Relaxed point defects in Ca2HfY2Si3O13 (P-1)

Each is one defect in a periodic cell, named by the atoms that it adds and removes. Nearby atoms may have rearranged, and its site needn't be the most stable one. Unless it was free, the lattice is the bulk crystal's, which may come from another functional.

Y in place of one O atom (Ca12Hf6O77Si18Y13, charge -3), loosely relaxed in r2SCAN+rVV10:
126
Lattice="-4.6835 6.5733 -7.9441 -4.4098 6.9008 7.9448 9.2774 6.7374 0.0008" pbc="T T T"
O -2.716 9.512 -6.184
O -2.522 7.047 -5.997
Y -5.566 8.379 -5.957
O 1.738 11.834 -5.877
O 3.937 10.469 -5.425
Ca 0.249 10.061 -5.18
O 4.07 13.013 -5.19
Si -2.504 8.376 -5.038
Si 3.064 11.744 -4.948
O 1.73 8.254 -4.558
O -1.13 8.443 -4.213
O -3.75 8.379 -4.062
O -3.106 11.814 -3.889
O -3.22 4.706 -3.804
O -0.512 4.997 -3.844
O -0.398 11.769 -3.722
O 2.776 11.595 -3.382
Si 1.691 15.117 -3.366
Si -1.848 4.91 -2.975
Si 1.549 8.283 -2.951
O 3.267 15.171 -3.027
Ca -4.316 6.521 -2.94
Si -1.794 11.73 -2.948
O 0.844 16.409 -2.908
Ca -4.455 10.136 -2.814
O 0.721 9.622 -2.563
Ca 4.409 9.998 -2.614
O 0.959 13.889 -2.604
O 0.605 7.043 -2.518
O -2.104 6.264 -2.054
O 2.927 8.245 -2.082
O -2.017 10.451 -1.958
Y 0.939 4.923 -1.851
Y -1.015 15.104 -1.949
Y 1.054 18.396 -1.904
O -1.849 12.937 -1.836
Y -1.111 1.617 -1.68
O -1.565 3.89 -1.748
Y -1.067 8.362 -1.73
Y 1.185 11.781 -1.746
O 5.781 8.454 -1.514
O -3.409 15.202 -1.526
O -4.281 11.761 -0.992
Y 3.417 14.387 -1.002
O 4.961 5.066 -0.888
O 2.705 3.662 -0.687
O 5.261 10.988 -0.734
O -6.698 10.462 -0.558
O 2.724 10.46 -0.621
O 2.527 6.208 -0.483
O -6.656 12.997 -0.517
Si 3.883 11.805 -0.304
Si -5.687 11.704 -0.169
Si 3.536 4.969 -0.117
Hf -2.261 5.157 -0.067
O -0.121 15.649 -0.103
Si -3.443 8.352 -0.041
O 0.423 8.455 -0.007
Hf 2.379 8.47 0.032
Hf -2.216 11.714 -0.014
O 1.592 13.305 0.012
Hf -6.806 15.095 -0.008
O 0.324 1.644 0.057
O -0.209 5.147 0.101
Si 5.903 8.516 0.083
O -0.314 11.503 0.085
Si -3.382 15.204 0.075
O -0.113 18.687 0.056
O -2.138 7.319 0.364
O 6.845 7.199 0.454
O -2.545 9.738 0.554
O 6.931 9.687 0.627
O -2.523 13.909 0.608
Hf 1.599 15.191 0.682
O -2.677 16.548 0.704
O 4.44 8.444 0.798
O -4.846 15.107 0.771
O -4.722 8.428 1.029
O 3.689 11.851 1.343
O -5.429 11.764 1.405
O 3.682 4.956 1.478
Y 1.229 5.169 1.78
O 2.109 9.72 1.83
Y -7.891 11.866 1.79
Y 1.332 11.916 1.775
O 2.201 7.256 1.883
Y -0.887 8.552 1.857
Y -0.988 15.252 1.954
O -2.799 5.197 2.104
O -2.75 11.838 2.153
O 2.227 16.54 2.151
O 2.283 13.986 2.381
Ca 4.655 6.783 2.554
Ca 4.759 10.226 2.556
O -0.478 13.143 2.632
Ca -4.388 13.51 2.574
Ca 4.682 13.539 2.622
O -0.511 6.455 2.675
Ca -4.407 10.112 2.654
O -0.558 3.888 2.766
O -0.553 10.558 2.799
Si 2.08 8.516 2.921
O 6.296 8.406 2.966
Si -1.478 5.209 3.064
Si -1.416 11.898 3.08
O -2.691 8.369 3.264
Si 2.086 15.343 3.27
O 0.73 8.506 3.758
O 3.448 8.531 3.767
O 0.621 15.307 3.909
O 4.188 11.877 4.104
O 3.446 15.462 4.104
O 1.486 11.735 4.156
O -1.679 5.253 4.677
O -1.632 11.997 4.692
Si -2.858 8.408 4.873
Si 2.854 11.865 4.98
Ca 0.17 6.851 5.208
Ca 0.005 10.2 5.199
O -3.827 7.197 5.345
O -3.645 9.754 5.292
Ca 0.236 13.566 5.286
O -1.489 8.399 5.768
O 2.767 13.14 5.997
O 3.001 10.724 6.149
Hf 2.61 12.008 7.888

Y in place of one O atom (Ca12Hf6O77Si18Y13, charge +2, atomic moments summing to 2.4 μB), loosely relaxed in r2SCAN+rVV10:
126
Lattice="-4.6835 6.5733 -7.9441 -4.4098 6.9008 7.9448 9.2774 6.7374 0.0008" pbc="T T T"
Hf -2.422 8.201 -7.914
O -2.761 9.483 -6.186
O -2.591 7.054 -6.006
O 1.72 11.78 -5.766
Ca -0.138 6.589 -5.257
O 4.04 13.05 -5.291
Ca 0.105 9.981 -5.235
O 3.92 10.52 -5.111
Si -2.701 8.351 -5.006
Si 3.048 11.862 -4.84
O 1.647 8.099 -4.672
O 1.811 14.838 -4.589
O -4.056 8.37 -4.162
O -1.359 8.428 -4.126
O -3.27 4.851 -3.807
O -0.561 4.943 -3.756
O -3.187 11.668 -3.832
O -0.462 11.741 -3.76
O 2.862 11.914 -3.23
Si 1.541 8.2 -3.056
Si 1.631 14.985 -2.976
Si -1.927 4.948 -2.93
Si -1.845 11.709 -2.946
O 0.714 9.567 -2.775
Ca -4.681 10.082 -2.751
Ca -4.528 6.689 -2.682
Ca 4.514 10.07 -2.697
O 0.783 16.35 -2.71
Ca 4.661 6.724 -2.623
O 0.573 7.009 -2.572
O 0.662 13.825 -2.331
O 2.922 8.266 -2.203
O 3.036 15.038 -2.155
Y -1.281 15.212 -2.135
Y 1.091 11.555 -1.959
Y -1.142 1.636 -1.885
Y 0.984 4.928 -1.896
O -2.077 6.249 -1.939
O -1.92 12.975 -1.895
Y 1.08 18.429 -1.871
O -1.827 3.82 -1.75
Y -1.132 8.329 -1.824
O -1.882 10.516 -1.823
O 5.72 8.512 -1.504
O -3.499 15.242 -1.479
O -3.663 8.475 -1.387
O 4.972 5.102 -0.857
O 5.036 11.841 -0.816
O -4.178 11.924 -0.85
O 2.712 3.671 -0.703
O 2.783 10.409 -0.704
O -6.351 10.472 -0.736
O 2.545 6.228 -0.554
O -6.686 12.977 -0.474
O 2.605 12.976 -0.512
O 0.29 1.662 -0.085
Si 3.531 4.983 -0.121
O 0.367 8.411 -0.125
Si 3.59 11.717 -0.085
Si -5.611 11.801 -0.096
Hf -2.185 5.101 -0.026
Hf 6.992 5.113 0.026
Hf 2.328 8.339 -0.044
Hf -2.213 11.749 -0.049
Hf 2.85 15.268 -0.042
O -0.218 5.056 0.072
Si 5.807 8.493 0.092
O -0.198 11.58 0.05
Y 0.312 13.741 0.068
Si -3.317 15.197 0.112
O -0.128 18.511 0.11
Si -3.32 8.431 0.168
O -2.195 14.011 0.449
O -2.248 7.241 0.455
O 6.764 7.232 0.552
O -2.527 9.771 0.672
O 6.635 9.788 0.703
O -2.607 16.553 0.741
O 4.351 8.403 0.804
O -4.757 15.007 0.846
O -4.689 8.294 1.049
O 3.636 4.959 1.472
O -5.495 11.701 1.489
O 3.688 11.675 1.517
O 1.913 9.592 1.699
O 2.066 16.403 1.673
Y 1.211 5.095 1.832
Y -7.933 11.869 1.85
O 2.123 13.967 1.792
Y -0.939 1.796 1.9
O 2.14 7.177 1.853
Y -0.766 8.536 1.879
Y 1.373 11.712 2.015
O -2.807 5.255 2.131
O -2.761 11.943 2.08
Y -0.985 15.448 2.137
O -0.429 13.16 2.428
Ca 4.697 6.758 2.542
O -0.651 3.876 2.743
O -0.478 6.454 2.692
Ca 5.012 10.16 2.703
Si 2.091 8.46 2.85
Ca -4.284 10.153 2.766
O -0.566 10.602 2.8
Ca 4.768 13.489 2.802
Si 2.062 15.24 2.839
Si -1.418 11.986 3.005
Si -1.482 5.238 3.079
O -2.611 8.374 3.24
O 3.505 8.557 3.618
O 0.72 15.253 3.724
O 3.403 15.287 3.746
O 0.822 8.528 3.813
O 1.49 11.836 4.22
O 4.191 11.81 4.2
O -1.62 12.124 4.612
O -1.695 5.263 4.69
Si -2.836 8.408 4.846
Si 2.858 11.899 5.072
Ca 0.172 6.862 5.224
O -3.846 7.189 5.224
O -3.698 9.755 5.167
Ca -0.043 10.228 5.239
O -1.527 8.4 5.806
O 2.81 13.182 6.073
O 2.893 10.75 6.226

Y in place of one O atom (Ca12Hf6O77Si18Y13, charge +4, atomic moments summing to 0.8 μB), loosely relaxed in r2SCAN+rVV10:
126
Lattice="-4.6835 6.5733 -7.9441 -4.4098 6.9008 7.9448 9.2774 6.7374 0.0008" pbc="T T T"
Hf 2.303 11.723 -7.879
O -2.767 9.443 -6.206
O -2.555 7.023 -5.992
O 1.708 11.828 -5.736
Ca -0.166 6.578 -5.272
O 4.048 13.066 -5.286
Ca 0.108 9.994 -5.232
Si -2.676 8.334 -5.004
O 3.87 10.548 -5.027
Si 3.019 11.92 -4.801
O 1.689 8.082 -4.675
O 1.685 14.793 -4.556
O -4.014 8.363 -4.137
O -1.324 8.429 -4.14
O -3.207 11.575 -3.872
O -3.255 4.828 -3.828
O -0.462 11.785 -3.756
O -0.535 4.974 -3.734
O 2.836 12.012 -3.198
Si 1.567 8.199 -3.056
Si -1.869 11.682 -2.996
Si -1.923 4.964 -2.939
Si 1.561 14.964 -2.943
O 0.734 9.571 -2.818
Ca -4.747 10.078 -2.848
Ca -4.524 6.674 -2.696
Ca 4.543 10.079 -2.675
Ca 4.655 6.711 -2.585
O 0.599 7.021 -2.552
O 0.722 16.318 -2.6
O 3.032 15.021 -2.287
O 2.94 8.282 -2.199
Y -1.356 15.156 -2.191
O 0.61 13.87 -2.106
O -2.124 6.288 -1.976
Y 1.084 11.535 -1.975
O -2.059 12.953 -1.968
Y -1.156 1.661 -1.922
Y 0.997 4.924 -1.899
Y 1.052 18.441 -1.867
Y -1.082 8.298 -1.825
O -1.848 10.498 -1.841
O -1.816 3.85 -1.748
O 5.748 8.509 -1.513
O -3.508 15.308 -1.496
O -4.041 8.492 -1.189
O 4.992 5.1 -0.827
O -6.291 10.472 -0.81
O 5.042 11.8 -0.834
O 2.729 3.65 -0.723
O 2.747 10.437 -0.719
O -4.154 12.001 -0.714
O 2.572 6.217 -0.583
O 2.708 13.048 -0.455
O -6.716 12.931 -0.422
Hf 3.16 15.29 -0.223
O 0.294 1.623 -0.098
Si 3.539 4.962 -0.121
Hf 2.342 8.327 -0.064
O 0.376 8.447 -0.145
Si 3.606 11.697 -0.083
Si -5.617 11.778 -0.053
Hf -2.153 11.752 -0.131
Hf -2.2 5.107 -0.035
O -0.097 11.815 -0.021
Hf -6.838 15.064 0.037
O -0.226 5.081 0.051
Si 5.813 8.507 0.084
Si -3.238 15.306 0.083
Y 0.597 13.835 0.243
O -1.783 14.385 0.225
O -0.125 18.452 0.156
Si -3.32 8.477 0.255
O -2.243 7.282 0.392
O 6.759 7.247 0.568
O -2.443 9.805 0.605
O 6.643 9.795 0.703
O 4.344 8.423 0.774
O -4.628 14.917 0.832
O -2.651 16.656 0.817
O -4.641 8.419 1.223
O 1.65 16.001 1.395
O 3.605 4.926 1.473
O -5.614 11.529 1.532
O 3.711 11.588 1.508
O 1.904 9.543 1.689
Y 1.191 5.059 1.809
O 2.127 7.138 1.832
Y -0.949 1.793 1.889
Y -0.736 8.521 1.873
O -2.713 12.089 1.927
Y 1.316 18.584 1.865
O -2.833 5.296 2.102
O 2.244 13.719 2.091
Y 1.46 11.612 2.187
Y -1.003 15.515 2.198
O -0.364 13.221 2.366
Ca 4.661 6.752 2.475
O -0.71 3.862 2.736
O -0.476 6.438 2.678
Ca 5.029 10.141 2.697
O -0.581 10.652 2.702
Si 2.077 8.408 2.836
Ca -4.207 10.186 2.835
Ca 4.667 13.468 2.821
Si 2.012 15.163 2.825
Si -1.398 12.06 2.913
Si -1.515 5.253 3.059
O -2.552 8.4 3.247
O 3.486 8.522 3.607
O 0.68 15.248 3.734
O 3.336 15.506 3.686
O 0.813 8.515 3.809
O 4.122 11.744 4.193
O 1.435 11.722 4.35
O -1.656 12.159 4.514
O -1.735 5.266 4.672
Si -2.839 8.379 4.841
Si 2.842 11.835 5.142
Ca 0.169 6.84 5.246
O -3.897 7.18 5.16
O -3.679 9.741 5.175
Ca -0.158 10.201 5.223
O -1.555 8.33 5.837
O 2.829 13.164 6.084
O 2.96 10.714 6.314

Y in place of one O atom (Ca12Hf6O77Si18Y13, charge -2, atomic moments summing to 0.6 μB), loosely relaxed in r2SCAN+rVV10:
126
Lattice="-4.6835 6.5733 -7.9441 -4.4098 6.9008 7.9448 9.2774 6.7374 0.0008" pbc="T T T"
O -2.709 9.508 -6.182
O -2.522 7.044 -5.995
Y -5.556 8.379 -5.964
O 1.736 11.832 -5.848
O 3.929 10.467 -5.378
Ca 0.238 10.055 -5.196
O 4.079 13.016 -5.203
Si -2.498 8.372 -5.037
Si 3.066 11.757 -4.925
O 1.722 8.253 -4.557
O -1.125 8.436 -4.208
O -3.738 8.382 -4.052
O -3.114 11.808 -3.879
O -3.209 4.711 -3.804
O -0.506 5.002 -3.837
O -0.407 11.758 -3.718
Si 1.684 15.117 -3.376
O 2.823 11.673 -3.339
Si -1.843 4.917 -2.968
Ca -4.337 6.521 -2.988
Si 1.556 8.286 -2.951
O 3.261 15.158 -3.034
Si -1.803 11.72 -2.942
O 0.844 16.408 -2.905
Ca -4.471 10.138 -2.817
O 0.727 9.626 -2.563
Ca 4.431 10.01 -2.613
O 0.938 13.887 -2.628
O 0.617 7.043 -2.514
O 2.932 8.258 -2.079
O -2.106 6.26 -2.033
Y -1.022 15.111 -1.957
Y 0.972 4.916 -1.874
O -2.024 10.442 -1.948
Y 1.058 18.393 -1.901
Y -1.066 8.355 -1.764
Y 1.142 11.787 -1.762
O -1.846 12.934 -1.835
Y -1.106 1.61 -1.689
O -1.554 3.883 -1.749
O 5.785 8.487 -1.505
O -3.408 15.201 -1.526
O -4.272 11.758 -0.986
Y 3.402 14.426 -0.996
O 4.968 5.067 -0.879
O 2.711 3.666 -0.688
O 5.286 11.144 -0.738
O -6.676 10.442 -0.573
O 2.736 10.47 -0.64
O 2.542 6.217 -0.489
O -6.657 12.986 -0.516
Si 3.819 11.785 -0.306
Si -5.683 11.695 -0.17
Si 3.541 4.971 -0.115
O -0.148 15.637 -0.089
O 0.327 1.643 0.05
Hf -2.161 5.106 -0.045
Si -3.437 8.423 -0.036
O 0.402 8.428 -0.012
Hf 2.367 8.445 0.031
Hf -2.217 11.741 -0.009
O 1.6 13.301 -0.01
Hf -6.803 15.091 -0.01
O -0.165 5.104 0.099
Si 5.907 8.51 0.092
O -0.316 11.506 0.077
Si -3.384 15.206 0.075
O -0.114 18.666 0.063
O -2.249 7.26 0.369
O 6.843 7.196 0.462
O -2.54 9.739 0.578
O 6.935 9.694 0.618
O -2.53 13.906 0.611
Hf 1.574 15.189 0.677
O -2.682 16.548 0.713
O 4.437 8.46 0.794
O -4.847 15.109 0.773
O -4.732 8.37 1.002
O 3.714 11.888 1.335
O -5.432 11.75 1.406
O 3.678 4.965 1.481
Y 1.256 5.158 1.802
O 2.105 9.722 1.808
Y -7.891 11.863 1.788
Y 1.326 11.918 1.776
O 2.201 7.26 1.878
Y -0.895 8.537 1.861
Y -1.004 15.258 1.972
O -2.789 5.18 2.104
O 2.214 16.532 2.146
O -2.752 11.835 2.153
O 2.262 13.984 2.369
Ca 4.657 6.789 2.565
Ca 4.759 10.235 2.556
O -0.481 13.142 2.613
Ca -4.39 13.506 2.565
O -0.508 6.445 2.655
Ca -4.411 10.111 2.661
Ca 4.68 13.553 2.68
O -0.55 3.883 2.766
O -0.554 10.551 2.788
Si 2.076 8.526 2.911
O 6.298 8.417 2.955
Si -1.472 5.203 3.067
Si -1.412 11.894 3.072
O -2.691 8.362 3.257
Si 2.078 15.337 3.268
O 0.724 8.503 3.747
O 3.442 8.547 3.759
O 0.619 15.3 3.918
O 4.181 11.869 4.112
O 3.449 15.446 4.087
O 1.482 11.738 4.156
O -1.669 5.254 4.679
O -1.617 11.997 4.685
Si -2.853 8.405 4.868
Si 2.847 11.864 4.987
Ca 0.174 6.854 5.215
Ca 0.01 10.2 5.196
O -3.826 7.19 5.328
O -3.644 9.752 5.274
Ca 0.239 13.568 5.304
O -1.49 8.396 5.77
O 2.762 13.143 6.002
O 2.991 10.725 6.157
Hf 2.608 12.001 7.898

Y in place of one O atom (Ca12Hf6O77Si18Y13, charge -4, atomic moments summing to 0.7 μB), loosely relaxed in r2SCAN+rVV10:
126
Lattice="-4.6835 6.5733 -7.9441 -4.4098 6.9008 7.9448 9.2774 6.7374 0.0008" pbc="T T T"
O -2.7 9.528 -6.2
O -2.529 7.058 -5.992
Y -5.568 8.381 -5.95
O 1.738 11.84 -5.907
O 3.946 10.472 -5.465
Ca 0.283 10.061 -5.169
O 4.064 13.007 -5.184
Si -2.498 8.399 -5.051
Si 3.059 11.728 -4.97
O 1.728 8.23 -4.551
O -1.129 8.454 -4.219
O -3.754 8.426 -4.088
O -3.106 11.814 -3.882
O -3.217 4.68 -3.797
O -0.515 4.988 -3.843
O -0.399 11.762 -3.722
O 2.719 11.537 -3.424
Si 1.694 15.114 -3.382
Si -1.848 4.893 -2.968
Ca -4.255 6.55 -2.996
O 3.269 15.171 -3.048
Si 1.545 8.265 -2.947
Si -1.792 11.729 -2.942
O 0.849 16.411 -2.936
Ca -4.465 10.14 -2.795
O 0.717 9.605 -2.555
Ca 4.391 10.01 -2.596
O 0.971 13.887 -2.609
O 0.596 7.03 -2.506
O -2.095 6.254 -2.053
O 2.923 8.223 -2.079
O -2.014 10.454 -1.948
Y -0.998 15.112 -1.938
Y 1.049 18.389 -1.901
Y 0.917 4.911 -1.824
O -1.838 12.94 -1.834
Y -1.112 1.612 -1.667
O -1.553 3.889 -1.731
Y -1.066 8.356 -1.711
Y 1.204 11.769 -1.733
O 5.776 8.45 -1.515
O -3.404 15.198 -1.53
O -4.274 11.783 -0.995
Y 3.419 14.287 -1.03
O 4.959 5.08 -0.895
O 2.721 3.656 -0.687
O 5.271 10.941 -0.691
O 2.728 10.429 -0.63
O -6.683 10.497 -0.581
O 2.513 6.196 -0.464
O -6.648 13.027 -0.523
Si 3.905 11.808 -0.308
Si -5.683 11.734 -0.177
Si 3.539 4.969 -0.116
Hf -2.281 5.157 -0.052
Si -3.461 8.331 -0.052
O -0.079 15.74 -0.141
O 0.419 8.455 0.003
Hf 2.376 8.475 0.037
Hf -2.218 11.713 -0.008
O 1.644 13.262 -0.021
Hf -6.806 15.106 -0.015
O -0.109 18.724 0.047
O 0.327 1.652 0.069
O -0.21 5.16 0.125
Si 5.901 8.52 0.081
O -0.321 11.506 0.1
Si -3.379 15.204 0.072
O 6.851 7.202 0.443
O -2.124 7.331 0.363
O -2.562 9.738 0.55
O 6.941 9.677 0.637
O -2.515 13.908 0.6
Hf 1.611 15.201 0.673
O -2.68 16.555 0.684
O 4.44 8.437 0.803
O -4.843 15.097 0.767
O -4.748 8.449 1.008
O 3.669 11.814 1.345
O -5.426 11.785 1.397
O 3.696 4.951 1.478
Y 1.231 5.179 1.78
O 2.086 9.727 1.829
Y -7.893 11.867 1.784
Y 1.303 11.988 1.776
O 2.206 7.258 1.899
Y -0.895 8.557 1.86
Y -0.964 15.223 1.93
O -2.798 5.191 2.115
O 2.246 16.553 2.148
O -2.762 11.837 2.164
O 2.33 13.99 2.41
Ca 4.647 6.777 2.556
Ca -4.433 10.111 2.64
Ca 4.747 10.221 2.558
Ca -4.388 13.516 2.586
Ca 4.679 13.519 2.559
O -0.514 6.462 2.687
O -0.508 13.131 2.746
O -0.556 3.894 2.77
O -0.584 10.543 2.823
Si 2.075 8.529 2.922
O 6.287 8.392 2.953
Si -1.476 5.21 3.07
Si -1.447 11.876 3.123
O -2.715 8.364 3.262
Si 2.093 15.357 3.273
O 0.729 8.508 3.763
O 3.442 8.543 3.773
O 0.627 15.329 3.909
O 4.193 11.889 4.096
O 3.439 15.506 4.128
O 1.484 11.725 4.157
O -1.678 5.257 4.682
O -1.668 11.946 4.734
Si -2.868 8.405 4.873
Si 2.857 11.871 4.967
Ca 0.171 6.854 5.201
Ca 0.007 10.198 5.207
O -3.649 9.744 5.317
Ca 0.227 13.566 5.254
O -3.826 7.194 5.363
O -1.487 8.4 5.751
O 2.765 13.145 5.983
O 3.013 10.733 6.137
Hf 2.614 12.013 7.874

Y in place of one Si atom (Ca12Hf6O78Si17Y13, charge -1), relaxed in r2SCAN+rVV10:
126
Lattice="-4.6835 6.5733 -7.9441 -4.4098 6.9008 7.9448 9.2774 6.7374 0.0008" pbc="T T T"
O -2.864 9.476 -6.236
O -2.592 7.06 -6.021
O 1.715 11.822 -5.794
O 4.045 13.002 -5.25
Ca -0.015 13.357 -5.253
O 1.633 8.116 -5.22
Ca 0.244 9.964 -5.162
O 3.841 10.424 -5.197
Si -2.707 8.38 -5.031
Si 3.037 11.793 -4.843
O 1.894 14.932 -4.693
O -4.061 8.349 -4.181
O -1.354 8.474 -4.179
O -0.64 4.942 -3.865
O -3.312 4.754 -3.765
O -3.225 11.513 -3.814
O -0.51 11.684 -3.794
Y 1.935 7.803 -3.175
O 2.85 11.829 -3.23
Si 1.673 14.962 -3.082
Si -1.869 11.659 -2.965
Si -1.939 4.962 -2.943
O 0.851 16.33 -2.764
Ca -4.528 6.686 -2.662
O 0.799 9.565 -2.73
Ca -4.79 10.036 -2.744
O 0.673 13.747 -2.687
Ca 4.46 10.057 -2.612
O 0.344 6.797 -2.408
O 3.003 14.958 -2.144
O -2.205 6.255 -1.96
O -2.034 12.99 -2.024
Y -1.119 1.635 -1.867
Y 1.001 11.577 -1.901
Y -1.04 15.059 -1.854
Y 1.063 18.388 -1.885
Y 0.846 4.829 -1.78
Y -1.02 8.354 -1.848
O -1.644 3.893 -1.726
O 3.347 8.196 -1.657
O -1.724 10.586 -1.744
O -3.469 15.307 -1.564
O -3.546 8.558 -1.499
O 5.887 8.607 -1.471
O -4.221 11.838 -0.869
O 4.932 5.132 -0.827
O 4.991 11.765 -0.825
O 2.744 3.621 -0.727
O -6.475 10.394 -0.71
O 2.665 10.469 -0.595
O -6.69 12.942 -0.501
O 2.587 13.004 -0.46
O 2.364 6.111 -0.354
O 0.299 1.682 -0.129
Si 3.495 4.948 -0.074
Si -5.663 11.706 -0.133
Si 3.554 11.739 -0.062
Hf -2.147 11.878 -0.07
O 0.443 15.148 -0.142
Hf 7.014 5.115 -0.004
Hf -2.226 5.156 -0.016
O 0.382 8.429 -0.011
Hf -6.819 15.073 -0.014
Hf 2.4 15.092 0.015
Si -3.336 15.249 0.037
Hf 2.377 8.371 0.101
Si -3.394 8.525 0.087
Si 5.882 8.536 0.133
O -0.186 11.819 0.105
O -0.112 18.551 0.119
O -0.283 5.083 0.189
O -2.235 14.035 0.278
O -2.378 7.279 0.464
O 6.861 7.262 0.502
O -2.543 16.592 0.582
O -2.564 9.825 0.676
O 6.701 9.838 0.72
O -4.798 15.05 0.721
O -4.829 8.412 0.862
O 4.455 8.445 0.912
O 3.651 4.896 1.516
O -5.556 11.659 1.459
O 3.701 11.73 1.53
O 1.93 16.382 1.748
O 1.938 9.692 1.819
Y -0.815 15.298 1.773
Y -0.874 1.811 1.891
Y 1.234 5.153 1.858
Y -0.836 8.562 1.887
Y 1.261 11.873 1.859
Y 1.326 18.58 1.878
O 2.237 7.241 2.023
O 2.198 13.971 1.957
O -2.822 5.28 2.143
O -2.785 12.021 2.062
O -0.456 13.209 2.594
Ca -4.611 13.514 2.554
O -0.483 6.46 2.698
Ca -4.283 10.172 2.699
Ca 4.968 10.175 2.727
Ca 4.698 13.543 2.68
O -0.666 3.88 2.771
O -0.673 10.645 2.858
Si 2.044 15.277 2.946
Si 2.057 8.565 2.984
Si -1.485 12.043 3.048
Si -1.492 5.245 3.083
O -2.68 8.327 3.209
O 0.671 8.543 3.776
O 3.408 8.692 3.839
O 0.683 15.249 3.802
O 3.407 15.387 3.799
O 1.528 11.747 4.176
O 4.246 11.86 4.161
O -1.76 12.281 4.647
O -1.709 5.282 4.695
Si -2.853 8.373 4.819
Si 2.902 11.826 5.014
O -3.673 9.745 5.124
Ca 0.224 6.851 5.242
Ca -0.064 10.231 5.216
O -3.861 7.181 5.253
Ca 0.522 13.632 5.417
O -1.531 8.367 5.764
O 2.781 13.144 6.01
O 3.064 10.733 6.204

Hf in place of one O atom (Ca12Hf7O77Si18Y12, charge +2, atomic moments summing to 1.6 μB), loosely relaxed in r2SCAN+rVV10:
126
Lattice="-4.6835 6.5733 -7.9441 -4.4098 6.9008 7.9448 9.2774 6.7374 0.0008" pbc="T T T"
O -2.77 9.491 -6.207
O -2.579 7.056 -6.009
O 1.733 11.782 -5.769
Ca -0.114 6.591 -5.256
O 4.049 13.049 -5.283
Ca 0.146 9.979 -5.246
O 3.913 10.519 -5.07
Si -2.698 8.365 -5.025
Si 3.047 11.869 -4.82
O 1.765 8.101 -4.727
O 1.854 14.805 -4.515
O -4.06 8.389 -4.187
O -1.352 8.446 -4.153
O -3.265 4.84 -3.794
O -0.553 4.933 -3.754
O -3.188 11.672 -3.799
O -0.456 11.763 -3.769
O 2.846 11.949 -3.212
Si 1.592 8.186 -3.119
Si -1.917 4.935 -2.925
O 0.75 9.551 -2.855
Si -1.829 11.719 -2.941
Si 1.625 14.96 -2.907
Ca -4.509 6.712 -2.696
O 0.596 7.005 -2.66
Ca -4.73 10.054 -2.728
Ca 4.493 10.071 -2.692
O 0.779 16.341 -2.708
Ca 4.669 6.724 -2.546
O 0.606 13.816 -2.282
Y -1.371 15.288 -2.28
O 2.928 8.252 -2.198
Y 1.081 11.491 -1.958
O 2.991 14.962 -2.013
Y 1.006 4.95 -1.91
O -2.062 6.247 -1.948
Y -1.119 8.322 -1.873
O -1.895 12.986 -1.866
Y 1.064 18.43 -1.863
Y -1.122 1.661 -1.842
O -1.808 10.53 -1.818
O -1.824 3.836 -1.718
O -3.547 8.496 -1.477
O 5.739 8.546 -1.496
O -3.513 15.262 -1.464
O -4.218 11.809 -0.864
O 4.982 5.087 -0.831
O 4.965 11.951 -0.821
O 2.722 3.664 -0.718
O 2.815 10.375 -0.741
O 2.56 6.216 -0.576
O -6.487 10.424 -0.64
O -6.662 12.964 -0.475
O 2.346 12.859 -0.33
O 0.358 8.399 -0.175
Hf -0.058 13.636 -0.184
O 0.302 1.654 -0.062
Si 3.532 4.968 -0.113
Hf 2.323 8.328 -0.074
Si -5.651 11.732 -0.083
Si 3.544 11.704 -0.075
Hf -2.187 5.136 -0.027
Hf 6.997 5.124 0.028
Hf -2.252 11.701 -0.041
Hf -6.819 15.092 0.023
O -0.221 5.091 0.079
Si -3.361 8.421 0.105
Si 5.801 8.512 0.098
O -0.179 11.527 0.06
Si -3.304 15.215 0.121
Hf 2.546 15.185 0.114
O -0.129 18.51 0.126
O -2.267 7.25 0.441
O -2.23 13.988 0.457
O 6.763 7.252 0.565
O -2.575 9.751 0.679
O 6.61 9.81 0.73
O -2.555 16.556 0.729
O 4.336 8.379 0.776
O -4.76 8.263 0.914
O -4.741 15.044 0.867
O 3.626 4.956 1.48
O 3.714 11.606 1.516
O -5.505 11.674 1.505
O 1.853 9.595 1.659
O 2.109 7.181 1.82
Y -0.778 8.552 1.839
O 1.946 16.363 1.773
Y -0.94 1.803 1.916
Y 1.203 5.098 1.852
Y -7.934 11.872 1.87
Y 1.408 11.767 1.95
O 2.337 13.93 2.033
Y -0.845 15.457 2.041
O -2.804 5.297 2.139
O -2.749 11.937 2.071
O -0.406 13.16 2.235
Ca 4.723 6.757 2.513
O -0.66 3.902 2.747
O -0.476 6.491 2.733
Ca 5.075 10.182 2.727
Si 2.111 8.474 2.801
Ca -4.251 10.157 2.762
O -0.546 10.613 2.781
Ca 4.714 13.516 2.754
Si -1.376 12.014 2.951
Si 2.088 15.24 2.978
Si -1.487 5.268 3.094
O -2.615 8.387 3.235
O 3.564 8.566 3.502
O 0.704 15.193 3.788
O 3.428 15.449 3.846
O 0.94 8.539 3.881
O 4.195 11.832 4.199
O 1.485 11.861 4.196
O -1.565 12.2 4.555
O -1.703 5.255 4.707
Si -2.83 8.411 4.844
Si 2.849 11.94 5.051
Ca 0.166 6.857 5.241
O -3.848 7.205 5.237
O -3.651 9.777 5.19
Ca -0.045 10.243 5.212
O -1.512 8.389 5.794
O 2.799 13.214 6.069
O 2.889 10.79 6.21
